Relaxed structures from a DFT study of the reaction Cl* + H* → HCl(g) (recombinative desorption) at neighbouring atoms of two dimers in one row (Si-Cl and Si-H) on otherwise clean Si(001)-2×1, with one P atom just under the site

They can include metastable forms and reference structures, such as a clean host or a free molecule. Learned potentials proposed many of the starting structures, and made any amorphous part.

A slab (ClH33PSi111, net moment 1 μB), relaxed in r2SCAN+rVV10 with the first 64 atoms held:
146
Lattice="15.3748 0 0 0 15.3748 0 0 0 22.5" pbc="T T F"
H 1.922 0.789 6
H 5.766 0.789 6
H 9.609 0.789 6
H 13.453 0.789 6
H 1.922 3.055 6
H 5.766 3.055 6
H 9.609 3.055 6
H 13.453 3.055 6
H 1.922 4.633 6
H 5.766 4.633 6
H 9.609 4.633 6
H 13.453 4.633 6
H 1.922 6.899 6
H 5.766 6.899 6
H 9.609 6.899 6
H 13.453 6.899 6
H 1.922 8.476 6
H 5.766 8.476 6
H 9.609 8.476 6
H 13.453 8.476 6
H 1.922 10.742 6
H 5.766 10.742 6
H 9.609 10.742 6
H 13.453 10.742 6
H 1.922 12.32 6
H 5.766 12.32 6
H 9.609 12.32 6
H 13.453 12.32 6
H 1.922 14.586 6
H 5.766 14.586 6
H 9.609 14.586 6
H 13.453 14.586 6
Si 1.922 1.922 6.968
Si 5.766 1.922 6.968
Si 9.609 1.922 6.968
Si 13.453 1.922 6.968
Si 1.922 5.766 6.968
Si 5.766 5.766 6.968
Si 9.609 5.766 6.968
Si 13.453 5.766 6.968
Si 1.922 9.609 6.968
Si 5.766 9.609 6.968
Si 9.609 9.609 6.968
Si 13.453 9.609 6.968
Si 1.922 13.453 6.968
Si 5.766 13.453 6.968
Si 9.609 13.453 6.968
Si 13.453 13.453 6.968
Si 0 1.922 8.327
Si 3.844 1.922 8.327
Si 7.687 1.922 8.327
Si 11.531 1.922 8.327
Si 0 5.766 8.327
Si 3.844 5.766 8.327
Si 7.687 5.766 8.327
Si 11.531 5.766 8.327
Si 0 9.609 8.327
Si 3.844 9.609 8.327
Si 7.687 9.609 8.327
Si 11.531 9.609 8.327
Si 0 13.453 8.327
Si 3.844 13.453 8.327
Si 7.687 13.453 8.327
Si 11.531 13.453 8.327
Si 3.859 -0.002 9.685
Si 11.539 0.002 9.691
Si 15.31 0.002 9.679
Si 3.9 3.844 9.676
Si 7.674 3.841 9.674
Si 11.59 3.846 9.689
Si 15.35 3.846 9.69
Si 3.865 7.683 9.687
Si 7.644 7.691 9.676
Si 11.565 7.688 9.681
Si 15.322 7.685 9.68
Si 3.903 11.532 9.68
Si 7.67 11.534 9.685
Si 11.581 11.53 9.69
Si 15.349 11.53 9.69
Si 7.627 15.372 9.685
Si 1.952 3.843 10.94
Si 9.626 3.845 10.949
Si 1.9 7.684 10.946
Si 9.598 7.735 10.936
Si 1.949 11.529 10.938
Si 1.888 15.371 10.939
Si 9.628 11.536 10.957
Si 9.573 15.368 10.96
Si 13.425 0.008 11.137
Si 5.798 3.819 11.119
Si 5.761 7.701 11.13
Si 13.444 7.686 11.138
Si 5.788 11.534 11.134
Si 5.737 15.357 11.139
Si 13.473 3.855 11.156
Si 13.468 11.518 11.151
Si 9.704 5.802 12.216
Si 1.916 1.92 12.262
Si 9.595 1.926 12.282
Si 1.958 5.76 12.274
Si 1.924 9.609 12.269
Si 9.63 9.629 12.288
Si 1.922 13.45 12.267
Si 9.577 13.45 12.286
Si 5.745 1.909 12.537
Si 5.785 5.752 12.499
Si 5.765 9.614 12.541
Si 13.466 13.458 12.533
Si 13.448 1.926 12.556
Si 13.443 5.779 12.564
Si 13.437 9.593 12.561
Si 5.777 13.445 12.563
P 7.873 5.78 13.623
Si 0.107 1.817 13.806
Si 7.754 1.786 13.804
Si 3.727 2.023 13.798
Si 11.411 2.023 13.809
Si 3.783 5.651 13.828
Si 11.405 5.831 13.824
Si 0.122 5.873 13.8
Si 0.104 9.493 13.798
Si 11.41 9.496 13.81
Si 7.801 9.587 13.757
Si 3.744 9.72 13.796
Si 3.74 13.338 13.799
Si 11.442 13.401 13.778
Si 7.806 13.487 13.819
Si 0.108 13.558 13.802
Si 8.729 3.798 14.437
Si 1.003 3.845 14.536
Si 2.884 7.687 14.538
Si 0.987 11.523 14.533
Si 2.852 15.365 14.534
Si 10.5 0.009 14.551
Si 8.556 7.648 14.908
Si 10.783 11.473 14.927
Si 8.388 11.514 14.996
Si 10.902 3.915 15.159
Si 8.281 15.348 15.249
Si 3.231 3.831 15.273
Si 0.659 7.683 15.255
Si 10.928 7.659 15.254
Si 3.212 11.528 15.26
Si 0.629 15.373 15.261
H 7.872 11.493 16.393
Cl 7.456 7.368 16.655

A slab (ClH33PSi111, net moment 1 μB), relaxed in r2SCAN+rVV10 with the first 64 atoms held:
146
Lattice="15.3748 0 0 0 15.3748 0 0 0 22.5" pbc="T T F"
H 1.922 0.789 6
H 5.766 0.789 6
H 9.609 0.789 6
H 13.453 0.789 6
H 1.922 3.055 6
H 5.766 3.055 6
H 9.609 3.055 6
H 13.453 3.055 6
H 1.922 4.633 6
H 5.766 4.633 6
H 9.609 4.633 6
H 13.453 4.633 6
H 1.922 6.899 6
H 5.766 6.899 6
H 9.609 6.899 6
H 13.453 6.899 6
H 1.922 8.476 6
H 5.766 8.476 6
H 9.609 8.476 6
H 13.453 8.476 6
H 1.922 10.742 6
H 5.766 10.742 6
H 9.609 10.742 6
H 13.453 10.742 6
H 1.922 12.32 6
H 5.766 12.32 6
H 9.609 12.32 6
H 13.453 12.32 6
H 1.922 14.586 6
H 5.766 14.586 6
H 9.609 14.586 6
H 13.453 14.586 6
Si 1.922 1.922 6.968
Si 5.766 1.922 6.968
Si 9.609 1.922 6.968
Si 13.453 1.922 6.968
Si 1.922 5.766 6.968
Si 5.766 5.766 6.968
Si 9.609 5.766 6.968
Si 13.453 5.766 6.968
Si 1.922 9.609 6.968
Si 5.766 9.609 6.968
Si 9.609 9.609 6.968
Si 13.453 9.609 6.968
Si 1.922 13.453 6.968
Si 5.766 13.453 6.968
Si 9.609 13.453 6.968
Si 13.453 13.453 6.968
Si 0 1.922 8.327
Si 3.844 1.922 8.327
Si 7.687 1.922 8.327
Si 11.531 1.922 8.327
Si 0 5.766 8.327
Si 3.844 5.766 8.327
Si 7.687 5.766 8.327
Si 11.531 5.766 8.327
Si 0 9.609 8.327
Si 3.844 9.609 8.327
Si 7.687 9.609 8.327
Si 11.531 9.609 8.327
Si 0 13.453 8.327
Si 3.844 13.453 8.327
Si 7.687 13.453 8.327
Si 11.531 13.453 8.327
Si 3.9 0.002 9.677
Si 7.672 0.001 9.685
Si 11.586 -0.001 9.688
Si 15.351 0 9.685
Si 3.863 3.847 9.688
Si 7.628 3.843 9.675
Si 11.549 3.846 9.686
Si 15.315 3.845 9.682
Si 3.903 7.683 9.677
Si 7.672 7.686 9.677
Si 11.587 7.685 9.69
Si 15.359 7.686 9.686
Si 3.861 11.532 9.687
Si 7.639 11.531 9.687
Si 11.555 11.532 9.683
Si 15.309 11.53 9.684
Si 1.948 0 10.936
Si 1.895 3.849 10.945
Si 9.574 3.834 10.94
Si 1.956 7.69 10.942
Si 1.89 11.532 10.941
Si 9.598 11.519 10.948
Si 9.623 7.698 10.953
Si 9.631 15.363 10.958
Si 5.786 0.005 11.127
Si 5.751 3.835 11.141
Si 13.428 3.846 11.139
Si 5.795 7.701 11.125
Si 13.482 7.693 11.14
Si 5.745 11.534 11.136
Si 13.426 11.525 11.148
Si 13.475 15.371 11.146
Si 1.919 1.921 12.263
Si 9.609 1.917 12.273
Si 1.956 5.771 12.275
Si 9.628 5.756 12.252
Si 1.921 9.611 12.272
Si 9.629 9.613 12.279
Si 9.639 13.434 12.273
Si 1.92 13.456 12.267
Si 5.758 1.916 12.547
Si 13.455 1.926 12.548
Si 5.796 5.775 12.531
Si 13.455 5.769 12.538
Si 5.757 9.611 12.538
Si 5.754 13.466 12.534
Si 13.429 9.602 12.561
Si 13.445 13.45 12.555
P 7.852 5.75 13.69
Si 7.798 9.598 13.743
Si 3.73 1.811 13.797
Si 11.429 1.823 13.806
Si 0.108 2.027 13.801
Si 7.781 2.082 13.794
Si 0.119 5.664 13.797
Si 3.778 5.878 13.836
Si 11.432 5.897 13.814
Si 3.74 9.501 13.802
Si 11.4 9.495 13.81
Si 0.096 9.712 13.798
Si 0.102 13.343 13.8
Si 7.792 13.436 13.761
Si 11.418 13.499 13.805
Si 3.734 13.568 13.8
Si 8.713 0.075 14.539
Si 2.862 3.846 14.533
Si 10.554 3.869 14.493
Si 0.998 7.692 14.536
Si 2.858 11.533 14.532
Si 0.987 15.37 14.537
Si 8.494 7.65 14.894
Si 10.827 11.502 14.888
Si 8.443 11.512 14.989
Si 8.289 3.965 15.18
Si 10.925 15.364 15.218
Si 3.213 0.003 15.266
Si 0.637 3.848 15.254
Si 3.223 7.699 15.277
Si 10.888 7.674 15.294
Si 0.635 11.527 15.251
H 7.89 11.528 16.372
Cl 7.412 7.461 16.662

A slab (ClH33PSi111, net moment 1 μB), relaxed in r2SCAN+rVV10 with the first 64 atoms held:
146
Lattice="15.3748 0 0 0 15.3748 0 0 0 25" pbc="T T F"
H 1.922 0.789 6
H 5.766 0.789 6
H 9.609 0.789 6
H 13.453 0.789 6
H 1.922 3.055 6
H 5.766 3.055 6
H 9.609 3.055 6
H 13.453 3.055 6
H 1.922 4.633 6
H 5.766 4.633 6
H 9.609 4.633 6
H 13.453 4.633 6
H 1.922 6.899 6
H 5.766 6.899 6
H 9.609 6.899 6
H 13.453 6.899 6
H 1.922 8.476 6
H 5.766 8.476 6
H 9.609 8.476 6
H 13.453 8.476 6
H 1.922 10.742 6
H 5.766 10.742 6
H 9.609 10.742 6
H 13.453 10.742 6
H 1.922 12.32 6
H 5.766 12.32 6
H 9.609 12.32 6
H 13.453 12.32 6
H 1.922 14.586 6
H 5.766 14.586 6
H 9.609 14.586 6
H 13.453 14.586 6
Si 1.922 1.922 6.968
Si 5.766 1.922 6.968
Si 9.609 1.922 6.968
Si 13.453 1.922 6.968
Si 1.922 5.766 6.968
Si 5.766 5.766 6.968
Si 9.609 5.766 6.968
Si 13.453 5.766 6.968
Si 1.922 9.609 6.968
Si 5.766 9.609 6.968
Si 9.609 9.609 6.968
Si 13.453 9.609 6.968
Si 1.922 13.453 6.968
Si 5.766 13.453 6.968
Si 9.609 13.453 6.968
Si 13.453 13.453 6.968
Si 0 1.922 8.327
Si 3.844 1.922 8.327
Si 7.687 1.922 8.327
Si 11.531 1.922 8.327
Si 0 5.766 8.327
Si 3.844 5.766 8.327
Si 7.687 5.766 8.327
Si 11.531 5.766 8.327
Si 0 9.609 8.327
Si 3.844 9.609 8.327
Si 7.687 9.609 8.327
Si 11.531 9.609 8.327
Si 0 13.453 8.327
Si 3.844 13.453 8.327
Si 7.687 13.453 8.327
Si 11.531 13.453 8.327
Si 3.9 0.002 9.675
Si 7.674 0.001 9.684
Si 11.588 -0.001 9.689
Si 15.351 0.001 9.687
Si 3.861 3.848 9.686
Si 7.628 3.843 9.674
Si 11.551 3.846 9.687
Si 15.315 3.845 9.684
Si 3.901 7.684 9.677
Si 7.672 7.686 9.677
Si 11.587 7.684 9.691
Si 15.357 7.686 9.686
Si 3.861 11.532 9.686
Si 7.64 11.53 9.687
Si 11.556 11.532 9.684
Si 15.308 11.531 9.684
Si 1.949 0.003 10.937
Si 9.575 3.832 10.939
Si 1.896 3.85 10.947
Si 1.954 7.691 10.942
Si 1.89 11.532 10.941
Si 9.598 11.518 10.948
Si 9.623 7.698 10.953
Si 9.633 15.361 10.958
Si 5.787 0.003 11.122
Si 13.476 -0.001 11.15
Si 5.75 3.836 11.136
Si 13.429 3.845 11.143
Si 5.794 7.703 11.121
Si 13.481 7.69 11.143
Si 5.744 11.533 11.133
Si 13.427 11.525 11.15
Si 1.927 1.924 12.265
Si 9.611 1.915 12.272
Si 1.955 5.773 12.276
Si 9.625 5.754 12.251
Si 1.92 9.611 12.272
Si 9.628 9.612 12.279
Si 9.639 13.433 12.274
Si 1.921 13.457 12.266
Si 5.759 1.915 12.538
Si 5.793 5.777 12.524
Si 13.455 5.767 12.546
Si 5.756 9.611 12.536
Si 5.755 13.464 12.531
Si 13.457 1.927 12.556
Si 13.43 9.601 12.562
Si 13.446 13.452 12.557
P 7.846 5.751 13.686
Si 7.796 9.597 13.743
Si 3.741 1.813 13.799
Si 11.426 1.826 13.812
Si 0.116 2.03 13.804
Si 7.777 2.077 13.785
Si 0.122 5.663 13.803
Si 3.779 5.886 13.833
Si 11.425 5.89 13.816
Si 3.739 9.502 13.801
Si 11.399 9.493 13.809
Si 0.097 9.713 13.799
Si 0.105 13.346 13.801
Si 7.79 13.433 13.76
Si 11.418 13.499 13.807
Si 3.737 13.568 13.797
Si 8.706 0.072 14.538
Si 2.881 3.849 14.538
Si 10.534 3.867 14.497
Si 1 7.693 14.538
Si 2.86 11.534 14.531
Si 0.998 15.371 14.535
Si 8.488 7.649 14.893
Si 10.825 11.501 14.884
Si 8.441 11.51 14.988
Si 8.262 3.961 15.175
Si 10.917 15.363 15.22
Si 3.223 0.002 15.266
Si 0.656 3.848 15.256
Si 3.226 7.702 15.28
Si 10.882 7.672 15.291
Si 0.637 11.529 15.251
H 7.892 11.527 16.373
Cl 7.407 7.458 16.661

A slab (H32PSi111, net moment 1 μB), relaxed in r2SCAN+rVV10 with the first 64 atoms held:
144
Lattice="15.3748 0 0 0 15.3748 0 0 0 25" pbc="T T F"
H 1.922 0.789 6
H 5.766 0.789 6
H 9.609 0.789 6
H 13.453 0.789 6
H 1.922 3.055 6
H 5.766 3.055 6
H 9.609 3.055 6
H 13.453 3.055 6
H 1.922 4.633 6
H 5.766 4.633 6
H 9.609 4.633 6
H 13.453 4.633 6
H 1.922 6.899 6
H 5.766 6.899 6
H 9.609 6.899 6
H 13.453 6.899 6
H 1.922 8.476 6
H 5.766 8.476 6
H 9.609 8.476 6
H 13.453 8.476 6
H 1.922 10.742 6
H 5.766 10.742 6
H 9.609 10.742 6
H 13.453 10.742 6
H 1.922 12.32 6
H 5.766 12.32 6
H 9.609 12.32 6
H 13.453 12.32 6
H 1.922 14.586 6
H 5.766 14.586 6
H 9.609 14.586 6
H 13.453 14.586 6
Si 1.922 1.922 6.968
Si 5.766 1.922 6.968
Si 9.609 1.922 6.968
Si 13.453 1.922 6.968
Si 1.922 5.766 6.968
Si 5.766 5.766 6.968
Si 9.609 5.766 6.968
Si 13.453 5.766 6.968
Si 1.922 9.609 6.968
Si 5.766 9.609 6.968
Si 9.609 9.609 6.968
Si 13.453 9.609 6.968
Si 1.922 13.453 6.968
Si 5.766 13.453 6.968
Si 9.609 13.453 6.968
Si 13.453 13.453 6.968
Si 0 1.922 8.327
Si 3.844 1.922 8.327
Si 7.687 1.922 8.327
Si 11.531 1.922 8.327
Si 0 5.766 8.327
Si 3.844 5.766 8.327
Si 7.687 5.766 8.327
Si 11.531 5.766 8.327
Si 0 9.609 8.327
Si 3.844 9.609 8.327
Si 7.687 9.609 8.327
Si 11.531 9.609 8.327
Si 0 13.453 8.327
Si 3.844 13.453 8.327
Si 7.687 13.453 8.327
Si 11.531 13.453 8.327
Si 3.907 -0.001 9.68
Si 7.675 0 9.687
Si 11.587 -0.001 9.688
Si 15.356 0 9.686
Si 3.865 3.848 9.686
Si 7.637 3.841 9.676
Si 11.556 3.844 9.683
Si 15.319 3.844 9.681
Si 3.902 7.686 9.677
Si 7.674 7.689 9.676
Si 11.585 7.685 9.689
Si 15.357 7.687 9.684
Si 3.853 11.533 9.684
Si 7.628 11.532 9.686
Si 11.54 11.529 9.69
Si 15.304 11.531 9.682
Si 1.953 0.003 10.938
Si 1.899 3.848 10.944
Si 9.586 3.806 10.941
Si 1.953 7.692 10.94
Si 1.883 11.537 10.94
Si 9.623 7.694 10.957
Si 9.576 11.531 10.959
Si 9.635 15.363 10.959
Si 5.794 -0.002 11.133
Si 5.756 3.831 11.135
Si 13.433 3.836 11.137
Si 5.798 7.709 11.122
Si 13.48 7.689 11.139
Si 5.732 11.546 11.133
Si 13.418 11.528 11.145
Si 13.478 15.372 11.144
Si 9.645 5.738 12.226
Si 1.927 1.924 12.267
Si 9.617 1.904 12.287
Si 1.956 5.773 12.268
Si 1.912 9.614 12.265
Si 9.593 9.61 12.29
Si 9.604 13.447 12.286
Si 1.918 13.458 12.27
Si 5.769 1.913 12.544
Si 5.788 5.78 12.509
Si 13.468 5.76 12.532
Si 5.742 9.624 12.53
Si 13.454 1.921 12.552
Si 13.441 9.604 12.555
Si 13.445 13.449 12.553
Si 5.767 13.461 12.552
P 7.844 5.726 13.668
Si 3.745 1.81 13.798
Si 11.431 1.804 13.81
Si 0.112 2.028 13.799
Si 7.788 2.052 13.787
Si 0.126 5.658 13.798
Si 11.431 5.84 13.776
Si 3.777 5.879 13.823
Si 3.727 9.509 13.795
Si 11.408 9.502 13.808
Si 0.099 9.713 13.805
Si 7.746 9.748 13.792
Si 0.099 13.345 13.804
Si 7.79 13.373 13.808
Si 3.737 13.566 13.8
Si 11.42 13.551 13.808
Si 8.68 7.723 14.398
Si 8.678 0.033 14.522
Si 2.876 3.842 14.533
Si 10.562 3.831 14.516
Si 1 7.688 14.535
Si 2.848 11.539 14.533
Si 10.535 11.53 14.523
Si 0.991 15.371 14.535
Si 8.293 3.937 15.199
Si 10.855 7.646 15.227
Si 3.216 0.001 15.263
Si 0.651 3.844 15.256
Si 3.227 7.7 15.268
Si 0.625 11.53 15.261
Si 8.314 11.543 15.258
Si 10.894 15.369 15.258

A slab (H32PSi111, net moment 1 μB), relaxed in r2SCAN+rVV10 with the first 64 atoms held:
144
Lattice="15.3748 0 0 0 15.3748 0 0 0 25" pbc="T T F"
H 1.922 0.789 6
H 5.766 0.789 6
H 9.609 0.789 6
H 13.453 0.789 6
H 1.922 3.055 6
H 5.766 3.055 6
H 9.609 3.055 6
H 13.453 3.055 6
H 1.922 4.633 6
H 5.766 4.633 6
H 9.609 4.633 6
H 13.453 4.633 6
H 1.922 6.899 6
H 5.766 6.899 6
H 9.609 6.899 6
H 13.453 6.899 6
H 1.922 8.476 6
H 5.766 8.476 6
H 9.609 8.476 6
H 13.453 8.476 6
H 1.922 10.742 6
H 5.766 10.742 6
H 9.609 10.742 6
H 13.453 10.742 6
H 1.922 12.32 6
H 5.766 12.32 6
H 9.609 12.32 6
H 13.453 12.32 6
H 1.922 14.586 6
H 5.766 14.586 6
H 9.609 14.586 6
H 13.453 14.586 6
Si 1.922 1.922 6.968
Si 5.766 1.922 6.968
Si 9.609 1.922 6.968
Si 13.453 1.922 6.968
Si 1.922 5.766 6.968
Si 5.766 5.766 6.968
Si 9.609 5.766 6.968
Si 13.453 5.766 6.968
Si 1.922 9.609 6.968
Si 5.766 9.609 6.968
Si 9.609 9.609 6.968
Si 13.453 9.609 6.968
Si 1.922 13.453 6.968
Si 5.766 13.453 6.968
Si 9.609 13.453 6.968
Si 13.453 13.453 6.968
Si 0 1.922 8.327
Si 3.844 1.922 8.327
Si 7.687 1.922 8.327
Si 11.531 1.922 8.327
Si 0 5.766 8.327
Si 3.844 5.766 8.327
Si 7.687 5.766 8.327
Si 11.531 5.766 8.327
Si 0 9.609 8.327
Si 3.844 9.609 8.327
Si 7.687 9.609 8.327
Si 11.531 9.609 8.327
Si 0 13.453 8.327
Si 3.844 13.453 8.327
Si 7.687 13.453 8.327
Si 11.531 13.453 8.327
Si 7.628 -0.001 9.686
Si 11.539 0.002 9.689
Si 15.305 0.001 9.683
Si 3.903 3.845 9.677
Si 7.673 3.841 9.676
Si 11.584 3.846 9.689
Si 15.358 3.844 9.684
Si 3.866 7.683 9.687
Si 7.636 7.69 9.677
Si 11.555 7.687 9.683
Si 15.32 7.687 9.681
Si 3.907 11.531 9.68
Si 7.675 11.531 9.687
Si 11.585 11.531 9.688
Si 15.356 11.532 9.686
Si 3.855 15.372 9.684
Si 1.954 3.841 10.94
Si 1.9 7.685 10.945
Si 9.586 7.724 10.941
Si 1.953 11.531 10.938
Si 1.884 15.371 10.94
Si 9.576 -0.001 10.959
Si 9.622 3.836 10.957
Si 9.634 11.542 10.96
Si 13.418 0.003 11.144
Si 5.798 3.821 11.123
Si 13.479 3.843 11.138
Si 5.756 7.7 11.136
Si 13.434 7.695 11.136
Si 5.794 11.532 11.135
Si 13.478 11.534 11.143
Si 5.733 15.359 11.134
Si 9.646 5.792 12.226
Si 1.911 1.919 12.264
Si 9.595 1.921 12.289
Si 1.956 5.76 12.27
Si 1.926 9.609 12.266
Si 9.619 9.626 12.288
Si 1.917 13.449 12.27
Si 9.605 13.459 12.285
Si 5.742 1.906 12.533
Si 5.789 5.75 12.51
Si 13.468 5.771 12.53
Si 5.768 9.617 12.546
Si 13.44 1.927 12.554
Si 13.455 9.61 12.551
Si 5.767 13.443 12.553
Si 13.445 13.457 12.551
P 7.846 5.803 13.668
Si 0.098 1.818 13.804
Si 7.748 1.781 13.792
Si 3.726 2.023 13.795
Si 11.408 2.028 13.809
Si 3.778 5.653 13.825
Si 11.431 5.692 13.777
Si 0.125 5.871 13.798
Si 0.112 9.503 13.799
Si 7.789 9.477 13.787
Si 3.742 9.721 13.797
Si 11.432 9.725 13.81
Si 3.737 13.34 13.801
Si 11.421 13.357 13.809
Si 7.792 13.53 13.808
Si 0.099 13.559 13.803
Si 8.683 3.806 14.398
Si 10.536 0.002 14.527
Si 0.999 3.841 14.537
Si 2.873 7.688 14.533
Si 10.566 7.701 14.522
Si 0.989 11.533 14.539
Si 8.681 11.495 14.522
Si 2.846 15.367 14.532
Si 10.858 3.886 15.227
Si 8.295 7.591 15.198
Si 0.624 0 15.257
Si 3.226 3.831 15.269
Si 0.648 7.686 15.253
Si 3.214 11.53 15.263
Si 10.897 11.537 15.256
Si 8.314 15.36 15.259

A slab (ClH35PSi111, net moment 1 μB), relaxed in r2SCAN+rVV10 with the first 64 atoms held:
148
Lattice="15.3748 0 0 0 15.3748 0 0 0 25" pbc="T T F"
H 1.922 0.789 6
H 5.766 0.789 6
H 9.609 0.789 6
H 13.453 0.789 6
H 1.922 3.055 6
H 5.766 3.055 6
H 9.609 3.055 6
H 13.453 3.055 6
H 1.922 4.633 6
H 5.766 4.633 6
H 9.609 4.633 6
H 13.453 4.633 6
H 1.922 6.899 6
H 5.766 6.899 6
H 9.609 6.899 6
H 13.453 6.899 6
H 1.922 8.476 6
H 5.766 8.476 6
H 9.609 8.476 6
H 13.453 8.476 6
H 1.922 10.742 6
H 5.766 10.742 6
H 9.609 10.742 6
H 13.453 10.742 6
H 1.922 12.32 6
H 5.766 12.32 6
H 9.609 12.32 6
H 13.453 12.32 6
H 1.922 14.586 6
H 5.766 14.586 6
H 9.609 14.586 6
H 13.453 14.586 6
Si 1.922 1.922 6.968
Si 5.766 1.922 6.968
Si 9.609 1.922 6.968
Si 13.453 1.922 6.968
Si 1.922 5.766 6.968
Si 5.766 5.766 6.968
Si 9.609 5.766 6.968
Si 13.453 5.766 6.968
Si 1.922 9.609 6.968
Si 5.766 9.609 6.968
Si 9.609 9.609 6.968
Si 13.453 9.609 6.968
Si 1.922 13.453 6.968
Si 5.766 13.453 6.968
Si 9.609 13.453 6.968
Si 13.453 13.453 6.968
Si 0 1.922 8.327
Si 3.844 1.922 8.327
Si 7.687 1.922 8.327
Si 11.531 1.922 8.327
Si 0 5.766 8.327
Si 3.844 5.766 8.327
Si 7.687 5.766 8.327
Si 11.531 5.766 8.327
Si 0 9.609 8.327
Si 3.844 9.609 8.327
Si 7.687 9.609 8.327
Si 11.531 9.609 8.327
Si 0 13.453 8.327
Si 3.844 13.453 8.327
Si 7.687 13.453 8.327
Si 11.531 13.453 8.327
Si 3.902 0.001 9.679
Si 7.676 -0.001 9.689
Si 11.579 -0.001 9.696
Si 15.346 0 9.691
Si 3.868 3.847 9.689
Si 7.641 3.844 9.681
Si 11.554 3.846 9.687
Si 15.321 3.843 9.681
Si 3.895 7.684 9.674
Si 7.663 7.69 9.671
Si 11.581 7.685 9.69
Si 15.352 7.686 9.687
Si 3.857 11.533 9.683
Si 7.634 11.529 9.682
Si 11.557 11.53 9.68
Si 15.312 11.532 9.679
Si 1.948 0.004 10.937
Si 1.9 3.847 10.946
Si 1.949 7.688 10.942
Si 9.61 7.696 10.945
Si 1.889 11.535 10.94
Si 9.594 11.523 10.937
Si 9.589 3.822 10.955
Si 9.627 15.37 10.977
Si 5.79 0.007 11.128
Si 5.759 3.829 11.139
Si 13.438 3.831 11.136
Si 5.788 7.702 11.116
Si 13.472 7.683 11.144
Si 5.74 11.543 11.128
Si 13.432 11.534 11.139
Si 13.468 0.002 11.157
Si 9.631 5.762 12.24
Si 1.929 1.923 12.27
Si 9.629 1.915 12.308
Si 1.959 5.77 12.274
Si 1.918 9.612 12.264
Si 9.612 9.611 12.258
Si 9.629 13.43 12.27
Si 1.918 13.458 12.267
Si 5.795 5.777 12.515
Si 13.466 5.75 12.535
Si 5.737 9.618 12.52
Si 13.453 9.608 12.543
Si 5.756 13.464 12.536
Si 5.781 1.913 12.553
Si 13.441 1.928 12.571
Si 13.438 13.448 12.559
P 7.847 5.714 13.68
Si 7.776 9.62 13.725
Si 3.749 1.812 13.797
Si 11.413 1.885 13.829
Si 0.111 2.031 13.8
Si 7.796 2.087 13.812
Si 0.126 5.652 13.802
Si 11.422 5.729 13.77
Si 3.783 5.879 13.827
Si 3.731 9.505 13.798
Si 11.409 9.606 13.772
Si 0.105 9.714 13.801
Si 0.099 13.348 13.8
Si 7.791 13.43 13.767
Si 11.401 13.49 13.803
Si 3.736 13.571 13.799
Si 0.992 0 14.535
Si 8.711 0.071 14.54
Si 2.887 3.843 14.543
Si 1 7.685 14.531
Si 2.855 11.54 14.531
Si 8.38 7.642 14.845
Si 10.645 3.837 14.892
Si 10.789 7.658 14.953
Si 8.422 11.51 15.004
Si 10.827 11.533 14.995
Si 10.921 15.367 15.171
Si 3.218 0.005 15.264
Si 0.66 3.841 15.259
Si 8.242 3.96 15.251
Si 3.225 7.698 15.271
Si 0.633 11.532 15.254
H 11.201 7.654 16.386
H 7.857 11.499 16.383
H 11.343 11.501 16.394
Cl 7.501 7.482 16.709
